Relaxed structures: amorphous H28Si27N25C20 at 2.561 g/cm³

A learned potential made each cell by melting and quenching, and DFT then relaxed it at 0 K.

A cell of the glass, at a fixed density (C25H35N31Si34), relaxed in r2SCAN+rVV10:
125
Lattice="10.3796 0 0 0 10.3796 0 0 0 10.3796" pbc="T T T"
Si 1.112 0.015 0.207
C 0.991 6.033 0.231
N 2.824 0.56 0.281
H 5.613 2.201 0.261
Si 10.374 7.507 0.448
Si 6.639 9.818 0.441
Si 6.194 4.479 0.643
Si 2.956 5.478 0.626
N 7.255 5.995 0.721
N 1.223 8.739 0.752
N 4.556 4.729 1.041
H 6.243 0.683 1.12
H 0.625 2.123 1.09
N 9.607 4.137 1.084
Si 2.791 8.098 1.231
C 0.095 1.181 1.282
H 8.089 5.773 1.281
C 8.931 1.47 1.355
Si 6.218 7.361 1.373
N 2.221 4.023 1.495
Si 0.726 4.821 1.562
N 7.118 8.724 1.607
H 9.644 7.267 1.735
Si 3.569 0.644 1.903
H 8.443 0.655 1.901
N 6.923 3.45 1.855
Si 8.648 3.107 2.103
Si 3.715 3.716 2.198
N 2.902 6.669 2.158
C 3.906 9.277 2.198
H 0.413 0.92 2.308
N 4.41 2.13 2.345
H 5.283 6.808 2.331
H 4.831 8.809 2.505
H 7.035 5.556 2.945
H 1.367 8.682 2.92
Si 6.032 2.409 2.963
H 6.697 1.114 3.113
N 0.818 5.29 3.293
C 3.126 9.878 3.444
H 0.195 6.078 3.515
H 9.019 8.747 3.476
Si 2.544 5.936 3.648
C 1.8 9.296 3.698
N 9.045 3.35 3.765
H 6.232 6.913 3.758
C 3.805 4.492 3.915
C 6.778 5.986 3.907
N 1.466 2.673 4.284
C 9.316 8.034 4.25
H 5.962 8.787 4.337
H 4.843 0.387 4.477
N 6.246 3.22 4.527
Si 0.21 3.911 4.472
H 4.499 7.807 4.458
Si 5.546 4.813 4.653
H 9.264 5.442 4.689
Si 8.303 6.556 4.74
C 4.148 9.934 4.669
H 8.961 0.718 4.801
C 1.04 9.333 4.811
C 5.015 8.671 4.884
H 7.231 0.511 4.967
Si 7.91 2.934 5.04
C 0.051 8.253 4.993
Si 2.951 3.273 5.07
N 2.405 6.66 5.265
C 8.083 1.083 5.355
Si 1.353 1.619 5.694
N 3.157 1.829 5.911
C 1.392 10.182 5.971
Si 3.255 0.187 6.199
N 5.144 5.594 6.184
Si 0.915 7.076 6.199
Si 3.439 5.714 6.309
C 5.29 8.432 6.376
H 9.427 9.457 6.441
N 2.614 4.275 6.48
C 7.867 6.661 6.509
N 8.381 3.671 6.566
N 0.399 2.432 6.824
H 5.795 9.302 6.822
C 8.259 0.819 6.855
Si 0.933 4.173 6.921
N 0.096 5.737 6.852
H 4.318 8.404 6.894
H 7.779 9.15 6.859
Si 6.126 6.861 6.955
H 8.412 7.497 6.951
C 8.65 9.743 7.143
Si 8.834 5.269 7.163
H 7.283 0.995 7.324
Si 9.191 2.303 7.429
H 3.487 6.455 7.675
N 1.494 7.896 7.654
Si 1.462 9.634 7.742
N 3.106 10.184 7.935
H 5.743 0.919 7.971
H 4.674 2.285 8.076
H 2.813 2.888 8.487
H 6.907 3.999 8.592
C 5.197 1.548 8.691
N 6.273 6.951 8.708
Si 2.282 6.871 8.763
H 1.38 1.946 8.86
C 1.067 4.095 8.875
H 5.181 4.076 8.928
N 8.713 5.249 8.89
Si 9.107 9.471 8.928
N 0.386 10.133 9.004
N 9.065 2.553 9.115
C 1.92 2.851 9.119
Si 4.028 0.25 9.335
C 6.156 3.77 9.333
C 1.773 5.311 9.447
Si 7.864 6.599 9.485
N 9.091 7.864 9.635
C 6.129 2.284 9.683
Si 9.734 4.057 9.666
N 7.884 10.331 9.715
Si 5.143 7.74 9.835
N 5.204 9.442 9.82
N 3.421 7.351 10.013
Si 7.967 1.621 10.056
H 2.242 2.792 10.148

A cell of the glass, at a fixed density (C25H35N31Si33), relaxed in r2SCAN+rVV10:
124
Lattice="10.323 0 0 0 10.323 0 0 0 10.323" pbc="T T T"
Si 5.319 2.258 0.04
N 3.68 2.778 0.022
N 6.177 3.735 0.241
N 1.945 5.231 0.268
Si 9.848 10.149 0.5
N 8.101 10.131 0.62
H 4.942 8.184 0.677
Si 8.554 6.26 0.751
Si 7.28 8.668 0.815
N 1.442 1.89 0.86
Si 1.305 6.758 0.868
N 8.456 2.536 1.018
Si 3.16 4.153 1.014
N 5.574 8.92 0.972
N 5.834 1.257 1.421
Si 10.162 2.27 1.485
N 4.348 5.329 1.519
N 10.023 6.746 1.533
Si 7.584 1.159 1.566
Si 5.938 4.638 1.681
N 2.579 7.637 1.725
N 7.167 5.813 1.808
N 3.305 0.093 2.121
Si 5.057 10.161 2.075
Si 2.482 1.663 2.183
N 7.897 8.164 2.414
N 0.274 9.439 2.374
N 2.931 3.295 2.541
C 0.109 3.843 2.603
Si 3.676 6.496 2.6
Si 2.137 9.108 2.553
H 8.37 3.963 2.667
Si 9.607 7.953 2.675
C 9.281 4.401 3.049
Si 6.835 6.935 3.072
Si 9.883 0.722 3.179
N 8.139 0.775 3.168
H 6.906 2.979 3.215
C 6.053 3.652 3.223
H 1.595 1.365 3.315
H 5.152 3.067 3.379
N 5.082 7.175 3.409
Si 1.755 4.16 3.458
N 2.376 5.79 3.583
N 5.711 9.791 3.699
H 6.194 4.312 4.081
N 10.061 7.105 4.118
H 3.646 0.972 4.29
C 2.143 8.64 4.342
Si 7.164 0.148 4.423
Si 9.035 5.676 4.382
Si 1.411 6.931 4.498
N 7.538 6.537 4.602
Si 5.022 8.474 4.61
H 1.34 9.252 4.747
N 0.095 0.812 4.832
H 5.811 2.048 4.79
H 4.103 4.123 4.76
N 1.502 3.548 5.047
C 3.167 1.096 5.259
C 3.334 8.798 5.291
N 8.265 9.336 5.295
Si 1.439 1.841 5.368
H 5.157 5.396 5.424
C 6.484 1.517 5.453
H 8.959 3.573 5.563
C 4.439 4.615 5.663
H 3.743 1.879 5.768
H 7.211 2.226 5.845
Si 7.674 7.786 5.841
C 9.29 4.577 5.857
H 3.235 7.989 6.039
Si 9.624 10.124 6.049
N 1.192 6.301 6.091
N 5.959 8.155 6.065
C 3.3 10.123 6.098
Si 0.774 4.591 6.232
H 3.582 5.055 6.163
H 5.869 1.14 6.262
H 4.921 3.882 6.313
H 4.248 10.211 6.642
H 8.65 4.945 6.653
N 0.562 9.127 6.817
H 9.861 1.847 7.103
Si 0.266 7.433 7.104
C 9.131 1.056 7.236
C 1.462 1.657 7.194
N 8.759 7.257 7.188
Si 1.931 10.178 7.435
H 6.731 0.038 7.528
Si 5.226 7.98 7.642
H 7.785 3.526 7.75
H 3.923 8.613 7.825
C 8.16 1.489 8.036
H 5.644 2.471 8.012
C 1.183 4.051 7.963
C 6.33 5.698 8.103
C 5.087 6.221 8.116
C 1.642 2.598 8.157
H 4.081 4.34 8.187
H 6.381 4.614 8.208
C 6.916 0.727 8.352
H 4.791 1.012 8.361
C 8.296 2.888 8.483
C 3.937 5.361 8.563
Si 7.937 6.514 8.61
N 1.071 6.931 8.552
H 6.182 8.575 8.583
C 5.677 1.578 8.656
Si 2.064 5.475 8.82
H 9.801 9.045 8.786
Si 9.887 3.868 8.909
C 2.638 0.033 9.189
H 7.132 0.098 9.212
H 3.698 10.094 9.172
H 4.227 5.278 9.618
Si 2.315 1.823 9.719
C 8.77 5.138 9.663
C 0.814 7.707 9.703
C 10.292 8.765 9.719
H 2.199 9.693 9.929
H 0.095 3.188 10.093
Si 7.806 3.568 10.116
N 7.784 7.469 10.051

A cell of the glass, at a fixed density (C25H35N31Si34), relaxed in r2SCAN+rVV10:
125
Lattice="10.3796 0 0 0 10.3796 0 0 0 10.3796" pbc="T T T"
C 4.24 7.566 0.131
Si 5.919 8.272 0.081
Si 2.418 1.633 0.329
Si 8.183 10.186 0.303
N 10.275 3.755 0.484
N 6.422 9.878 0.46
C 2.988 3.335 0.622
Si 1.497 4.45 0.624
N 0.738 1.22 0.716
Si 5.346 0.837 1.029
C 7.369 3.916 0.964
Si 9.007 4.773 1.031
N 3.615 0.496 1.085
Si 5.981 5.209 1.062
Si 2.639 9.437 1.13
C 3.451 7.817 1.197
C 6.632 7.049 1.355
C 0.385 8.078 1.423
H 2.764 7.027 1.511
H 0.946 7.147 1.528
N 8.91 10.069 1.847
H 9.805 7.846 1.857
Si 0.103 0.377 2.125
C 1.125 9.23 2.181
Si 3.324 3.944 2.288
N 1.771 4.741 2.304
N 4.727 4.956 2.266
C 7.364 7.496 2.417
N 6.195 1.504 2.495
Si 7.057 3.02 2.461
N 9.494 5.453 2.566
H 2.643 1.761 2.946
Si 8.32 9.045 3.134
H 4.988 5.335 3.169
H 1.326 8.934 3.2
Si 0.573 5.019 3.448
C 3.209 2.526 3.475
N 8.351 2.99 3.546
Si 8.497 6.511 3.501
N 0.17 1.286 3.598
H 4.172 2.091 3.701
H 1.169 7.285 3.733
H 1.13 1.237 3.924
Si 6.582 0.887 4.131
N 9.249 7.92 4.119
H 4.885 9.519 4.165
Si 7.274 4.237 4.267
H 2.726 9.926 4.262
N 7.892 10.181 4.319
H 2.679 2.771 4.389
H 2.41 6.231 4.354
C 1.332 6.421 4.373
Si 9.641 2.486 4.476
H 3.396 4.573 4.663
H 2.2 8.296 4.672
N 0.279 3.896 4.763
C 5.197 10.339 4.821
N 7.948 5.68 4.893
H 4.326 0.577 5.02
C 2.477 9.253 5.081
H 4.82 5.495 5.168
H 6.032 7.54 5.25
C 6.328 3.264 5.436
C 4.202 4.62 5.393
H 1.341 1.917 5.549
C 4.992 3.362 5.503
H 3.387 9.046 5.641
C 7.019 1.966 5.656
H 4.429 2.5 5.839
C 0.792 6.583 5.8
Si 9.799 7.877 5.758
Si 8.597 0.074 5.918
C 8.594 1.922 6.009
N 5.597 7.892 6.098
N 10.047 9.554 6.138
H 2.826 1.395 6.242
Si 0.462 4.774 6.298
Si 1.335 9.968 6.334
C 1.738 1.381 6.404
Si 5.774 9.581 6.429
H 6.51 1.512 6.518
H 1.567 6.962 6.483
Si 8.14 5.762 6.622
N 8.685 7.356 7.013
N 7.424 9.812 7.048
N 9.301 4.573 7.09
Si 3.452 4.691 7.113
N 1.807 4.118 7.23
N 6.574 5.538 7.273
Si 5.506 6.861 7.409
H 1.721 9.247 7.542
Si 8.866 2.95 7.558
H 4.228 0.675 7.664
N 3.917 6.312 7.786
C 4.638 10.05 7.803
Si 1.546 2.445 7.882
N 4.453 3.54 7.918
H 3.781 9.377 7.869
Si 8.036 8.574 8.066
Si 6.015 4.276 8.278
H 1.814 7.286 8.347
N 7.364 3.19 8.448
N 10.259 2.34 8.467
N 6.52 7.746 8.79
H 5.138 10.095 8.77
N 2.672 1.908 9.034
H 6.979 6.876 9.108
C 1.266 6.869 9.197
H 2.549 8.862 9.171
H 1.672 10.332 9.293
H 9.648 5.988 9.367
H 7.97 5.568 9.458
Si 3.822 6.03 9.526
N 8.972 9.053 9.49
Si 4.156 3.076 9.592
C 5.226 4.887 9.849
C 1.918 5.86 9.847
C 1.821 9.382 9.789
Si 7.134 2.617 10.043
C 8.796 5.987 10.041
Si 0.267 8.352 9.951
N 5.504 2.029 10.192
Si 10.015 2.19 10.175
N 8.412 1.484 10.318
H 8.558 6.995 10.353

A cell of the glass, at a fixed density (C25H35N31Si34), relaxed in r2SCAN+rVV10:
125
Lattice="10.3796 0 0 0 10.3796 0 0 0 10.3796" pbc="T T T"
N 1.13 10.25 0.025
N 3.389 4.986 0.058
H 2.086 2.678 0.185
C 0.543 5.082 0.186
Si 4.923 4.08 0.373
Si 2.888 6.703 0.412
Si 8.589 3.191 0.523
C 1.039 6.536 0.556
H 10.106 8.281 0.562
C 9.389 4.935 0.678
H 5.48 8.361 0.679
Si 1.955 4.027 0.847
N 6.216 5.031 0.824
N 9.925 2.107 0.914
C 6.408 7.84 0.946
H 7.195 8.601 0.876
Si 5.979 1.659 1.307
N 4.664 2.782 1.426
H 8.541 7.416 1.395
H 8.685 10.048 1.368
Si 1.962 9.86 1.604
N 7.445 2.529 1.663
H 4.669 10.331 2.023
N 3.099 6.756 2.22
Si 1.34 6.95 2.309
N 8.889 7.245 2.33
H 6.356 9.896 2.318
C 5.626 0.304 2.443
C 6.233 7.229 2.364
H 5.157 7.4 2.437
C 8.993 10.188 2.414
Si 10.108 1.295 2.484
Si 6.374 5.338 2.496
Si 9.274 5.579 2.484
N 0.947 8.584 2.486
N 1.393 0.911 2.596
N 2.331 3.872 2.572
Si 3.944 3.286 2.897
H 8.098 0.063 2.98
Si 9.711 8.606 3.03
H 3.883 8.975 2.95
N 7.875 4.713 3.205
N 4.914 4.772 3.234
N 0.464 5.747 3.24
Si 7.828 2.932 3.29
N 9.438 2.397 3.632
Si 4.057 6.247 3.67
Si 2.562 0.639 3.836
H 2.417 8.717 3.814
C 3.327 9.319 3.813
N 3.854 1.856 3.919
Si 1.612 4.714 3.987
Si 6.724 7.848 4.037
H 6.866 9.301 4.034
Si 5.395 0.972 4.158
N 6.759 2.072 4.411
N 5.111 7.345 4.679
N 2.871 5.669 4.778
C 9.537 8.343 4.851
H 4.665 3.378 5.106
H 0.86 6.978 5.081
Si 10.088 2.475 5.226
H 6.736 4.784 5.151
C 8.22 7.57 5.184
H 9.396 9.372 5.197
C 1.608 0.201 5.346
H 8.463 6.503 5.286
Si 4.282 8.78 5.256
C 0.764 3.929 5.394
N 5.249 10.227 5.519
C 0.373 7.779 5.628
H 0.147 4.785 5.709
C 0.666 1.045 5.834
C 4.915 3.935 5.991
C 6.393 4.26 6.042
Si 7.1 2.578 6.05
H 8.366 10.151 6.149
H 1.466 3.792 6.228
Si 3.681 5.263 6.32
Si 1.671 8.938 6.336
N 8.778 2.441 6.38
H -0.001 7.309 6.55
C 7.734 8.06 6.565
N 3.275 8.328 6.607
H 4.67 3.223 6.781
H 6.737 7.656 6.766
H 6.589 4.948 6.854
C 7.794 9.564 6.872
Si 6.118 10.31 7.016
H 3.509 0.937 7.24
N 6.327 1.645 7.307
H 8.345 7.536 7.29
Si 1.106 0.833 7.576
H 2.844 2.531 7.644
N 2.681 4.667 7.561
H 8.329 9.734 7.822
C 2.809 1.465 7.894
N 9.495 4.598 7.875
N 1.073 9.499 7.862
Si 9.238 2.914 7.961
C 4.955 6.198 8.027
H 1.284 6.356 7.955
Si 4.118 7.872 8.103
C 5.279 9.319 8.356
C 6.416 6.096 8.515
N 0.042 1.816 8.582
Si 3.926 4.803 8.642
Si 7.912 5.099 8.607
Si 0.285 5.58 8.679
H 9.044 7.577 8.726
Si 6.251 2.354 8.849
H 3.148 1.354 8.93
H 6.098 8.954 8.993
H 4.669 9.986 8.975
N 5.034 3.516 9.148
N 7.903 3.097 9.177
C 9.572 6.899 9.393
Si 1.409 8.818 9.384
N 2.974 7.892 9.48
H 6.515 0.267 9.905
N 6.089 1.172 10.06
Si 0.39 1.312 10.132
C 8.596 5.956 10.144
Si 6.814 6.385 10.25
C 0.218 7.633 10.216

A cell of the glass, at a fixed density (C25H34N32Si33), relaxed in r2SCAN+rVV10:
124
Lattice="10.3493 0 0 0 10.3493 0 0 0 10.3493" pbc="T T T"
Si 3.354 7.818 0.01
H 7.632 5.377 0.098
H 9.119 6.036 0.248
C 6.525 0.343 0.289
N 3.983 6.255 0.314
Si 9.44 2.291 0.421
N 0.847 2.532 0.518
H 6.254 3.377 0.524
C 9.881 5.269 0.466
N 8.722 8.429 0.47
Si 0.195 8.549 0.606
H 5.777 10.12 0.826
C 3.138 1.068 1.027
H 6.837 1.125 0.98
Si 5.561 6.142 1.036
H 4.21 1.145 1.233
N 3.225 3.864 1.354
Si 2.167 2.527 1.558
N 3.487 8.65 1.581
N 0.709 9.917 1.647
N 6.095 7.709 1.72
N 8.529 2.208 1.815
Si 2.422 9.994 1.847
Si 7.847 7.948 1.903
H 1.551 7.101 2.109
C 0.483 7.33 2.227
Si 9.908 5.758 2.276
H 8.428 1.384 2.382
H 8.366 3.04 2.371
N 5.605 5.069 2.379
Si 4.878 8.557 2.591
Si 4.313 3.991 2.718
N 8.211 6.385 2.672
N 8.241 9.411 2.79
Si 9.967 9.664 3.027
N 5.493 10.055 3.215
N 1.886 2.575 3.337
N 5.048 2.529 3.475
Si 6.892 5.503 3.465
N 2.786 0.048 3.62
N 0.175 4.747 3.593
C 0.266 8.047 3.602
N 3.319 4.922 3.847
Si 7.093 10.016 3.906
Si 4.487 0.923 3.976
N 7.653 4.062 3.983
N 10.162 0.642 4.056
Si 1.76 4.145 4.14
H 9.754 7.588 4.096
Si 1.454 1.162 4.216
N 4.34 7.869 4.19
N 7.467 1.244 4.46
Si 6.559 2.764 4.53
Si 9.225 4.376 4.728
C 1.356 7.992 4.687
Si 2.984 8.894 4.704
Si 4.151 6.103 4.776
N 5.97 6.161 4.838
H 1.567 6.92 4.832
Si 9.018 1.241 5.271
N 7.194 8.944 5.27
H 9.243 6.754 5.394
Si 5.955 7.792 5.453
C 9.469 2.911 5.737
C 4.429 0.655 5.874
N 1.496 1.235 5.913
N 1.778 3.912 5.877
C 9.249 5.804 5.937
C 0.819 8.582 6.019
H 10.085 8.722 5.996
H 4.876 3.441 6.164
C 3.423 9.767 6.227
H 3.924 1.552 6.267
C 5.927 3.091 6.283
Si 0.775 2.666 6.461
H 8.293 5.793 6.477
C 3.322 6.198 6.481
H 8.811 3.115 6.597
H 6.466 3.977 6.651
N 8.886 0.414 6.814
H 3.252 7.236 6.818
H 0.99 7.851 6.813
Si 1.687 10.07 6.771
C 5.716 0.585 6.88
Si 7.313 9.916 6.852
Si 1.819 5.209 7.033
C 0.001 5.824 7.004
N 5.414 8.061 7.001
H 4.101 5.789 7.141
C 6.101 1.958 7.271
H 7.098 2.012 7.719
Si 4.481 9.698 7.745
N 0.462 2.34 8.075
H 7.301 5.803 8.075
Si 9.956 0.821 8.24
H 4.809 3.977 8.242
C 9.983 6.273 8.214
H 5.593 5.732 8.262
H 8.972 6.642 8.386
N 7.449 9.087 8.423
N 0.976 10.099 8.378
Si 6.181 7.887 8.479
H 10.267 8.274 8.513
H 3.655 0.343 8.553
C 6.498 6.099 8.761
C 1.961 4.755 8.968
C 0.606 8.874 9.124
H 6.888 3.385 9.246
H 8.71 4.268 9.206
H 4.518 2.675 9.301
C 4.79 3.738 9.308
N 4.702 8.608 9.347
Si 0.749 3.412 9.361
Si 0.825 6.119 9.608
N 9.069 0.876 9.707
H 6.067 0.853 9.774
C 1.633 7.811 9.766
C 6.183 3.896 9.911
Si 8.013 9.818 9.934
C 9.448 4.009 9.962
H 5.012 9.351 9.98
Si 3.448 4.666 10.138
C 6.61 5.375 10.087
H 2.992 1.013 10.289

A cell of the glass, at a fixed density (C25H35N31Si34), relaxed in r2SCAN+rVV10:
125
Lattice="10.3796 0 0 0 10.3796 0 0 0 10.3796" pbc="T T T"
C 6.122 4.335 0.111
C 5.203 9.817 0.133
Si 3.885 0.725 0.339
Si 4.834 5.875 0.309
Si 0.796 0.187 0.385
Si 8.647 2.086 0.457
H 4.763 8.908 0.543
N 3.267 5.348 0.734
N 7.043 1.604 0.818
N 2.421 10.376 0.822
Si 7.721 4.753 0.895
N 8.977 3.711 1.008
Si 7.051 7.492 1.1
N 0.246 9.103 1.121
C 8.045 9.068 1.135
Si 6.67 10.29 1.249
Si 5.792 2.756 1.303
Si 0.528 7.428 1.34
C 9.886 1.152 1.46
Si 0.527 3.658 1.506
N 5.417 7.03 1.571
N 4.48 1.647 1.689
N 7.931 6.147 1.704
N 2.168 7.527 1.787
Si 2.391 9.192 2.128
Si 2.639 5.935 2.23
Si 9.435 9.827 2.164
C 0.054 2.189 2.46
N 1.426 4.689 2.668
N 3.98 9.217 2.761
C 5.891 3.688 2.92
Si 4.662 0.441 2.97
H 0.858 1.736 3.047
H 4.988 4.311 2.956
C 10.198 7.055 3.018
N 6.322 10.272 2.999
H 6.741 4.338 3.125
Si 4.697 7.642 3.08
Si 8.647 6.203 3.241
H 1.591 9.793 3.203
H 7.62 1.54 3.362
H 0.487 6.264 3.355
N 3.564 6.387 3.645
H 5.831 2.986 3.749
Si 9.385 3.08 3.81
N 9.723 9.714 3.921
H 2.837 3.021 4.007
H 7.747 7.069 3.996
N 8.809 4.739 4.118
C 8.131 1.853 4.27
Si 1.696 3.916 4.251
N 5.745 7.846 4.438
Si 10.212 8.096 4.492
C 4.253 1.035 4.629
Si 6.305 9.496 4.603
H 3.184 1.128 4.803
H 4.668 2.03 4.761
H 2.947 9.092 4.805
N 0.356 3.038 4.87
H 7.376 2.231 4.958
Si 8.895 0.384 5.077
H 6.371 4.707 5.221
Si 2.76 6.496 5.23
C 4.968 0.026 5.527
H 1.512 0.695 5.65
N 1.99 4.989 5.552
C 1.391 7.854 5.581
C 2.198 9.049 5.582
N 7.714 9.636 5.59
H 4.356 3.752 5.792
Si 8.49 5.318 5.819
N 6.727 5.46 5.809
Si 5.724 6.871 5.903
H 4.294 9.626 5.884
C 9.383 7.208 6.108
C 1.906 10.284 6.309
H 5.371 0.494 6.416
Si 10.168 2.777 6.419
N 4.061 6.659 6.403
N 9.586 1.103 6.548
H 6.156 2.47 6.478
H 3.883 2.242 6.591
C 3.93 3.318 6.7
C 0.422 7.472 6.725
H 2.789 0.34 6.799
N 8.864 3.908 6.829
Si 8.103 8.46 6.786
H 7.168 1.083 6.879
Si 2.323 4.133 7.067
N 6.569 7.741 7.118
H 1.182 10.105 7.091
C 6.702 1.974 7.28
N 1.069 2.996 7.511
H 4.601 3.533 7.522
H 5.961 1.647 8.001
H 2.5 8.919 7.972
Si 7.842 3.17 8.056
Si 3.447 6.647 8.051
C 0.747 7.613 8.059
Si 9.482 0.517 8.175
N 8.632 9.404 8.235
H 5.849 4.366 8.294
H 3.343 1.412 8.407
N 2.564 5.209 8.359
C 2.196 7.97 8.416
H 4.637 9.789 8.394
H 6.309 10.204 8.65
Si 6.009 7.818 8.731
H 7.131 5.343 8.836
N 8.977 2.134 9.038
C 6.694 4.346 8.992
C 5.509 9.565 9.027
N 0.576 0.657 9.115
H 4.811 2.156 9.052
Si 0.616 2.457 9.073
N 4.776 6.695 9.145
C 10.27 7.263 9.209
C 3.796 1.851 9.295
H 2.26 8.097 9.504
H 3.242 2.743 9.59
Si 8.755 8.301 9.629
N 7.279 7.349 9.766
Si 1.86 5.141 9.933
C 0.502 6.425 10.221
C 1.248 3.485 10.31
